Relaxed surfaces of Ta3NbC4 (Cmmm)

Miller indices refer to the conventional cell with roughly a = 6.4 Å, b = 9.0 Å, c = 3.2 Å. A slab's termination, or an adsorbate's site, needn't be the most stable one. Unless it was free, the lattice is the bulk crystal's, which may come from another functional.

A (010) slab (12 C, 3 Nb and 9 Ta atoms), relaxed in r2SCAN with the first 8 atoms held:
24
Lattice="3.1589 0 0 0 6.3149 0 0 0 26.0891" pbc="T T F"
C 0 0 11.95
Ta 1.579 1.579 11.935
C 0 3.157 11.92
Ta 1.579 4.736 11.935
Ta 0 0 14.17
C 1.579 1.559 14.17
Nb 0 3.157 14.17
C 1.579 4.756 14.17
C 0 0 7.397
C 0 3.157 7.426
Ta 1.579 1.574 7.614
Ta 1.579 4.741 7.614
Nb 0 0 9.743
C 1.579 1.597 9.686
Ta 0 3.157 9.745
C 1.579 4.718 9.686
C 0 0 16.4
Ta 1.579 1.554 16.361
C 0 3.157 16.431
Ta 1.579 4.761 16.361
Nb 0 0 18.494
Ta 0 3.157 18.493
C 1.579 1.598 18.675
C 1.579 4.717 18.675

A (201) slab (20 C, 5 Nb and 15 Ta atoms), relaxed in r2SCAN:
40
Lattice="6.3187 0 0 -0.0046 6.3187 0 0 0 23.8603" pbc="T T F"
C 1.59 1.591 7.413
C 4.723 1.591 7.415
C 1.587 4.724 7.415
C 4.72 4.723 7.368
Ta 3.159 3.161 7.595
Ta 6.31 3.161 7.598
Ta 3.156 6.312 7.598
Nb 6.307 6.312 7.587
C 0.01 0.01 9.717
C 3.148 0.008 9.693
Ta 4.764 1.548 9.704
Ta 1.549 1.55 9.702
C 0.006 3.148 9.693
C 3.148 3.15 9.672
Ta 1.545 4.765 9.704
Nb 4.768 4.771 9.692
Ta 0 0 11.93
Ta 3.159 0 11.93
C 1.577 1.578 11.916
C 4.739 1.578 11.93
Ta -0.002 3.159 11.93
Nb 3.157 3.159 11.93
C 1.575 4.741 11.93
C 4.737 4.74 11.945
C 6.304 6.308 14.143
Nb 1.546 1.547 14.168
Ta 4.769 1.554 14.156
C 3.166 3.169 14.188
C 6.308 3.171 14.167
Ta 1.55 4.77 14.156
Ta 4.765 4.768 14.158
C 3.166 6.311 14.167
Nb 0.007 0.007 16.273
Ta 3.158 0.006 16.262
Ta 0.004 3.158 16.262
Ta 3.155 3.158 16.265
C 4.727 1.594 16.446
C 1.591 4.728 16.446
C 4.724 4.728 16.448
C 1.594 1.596 16.492
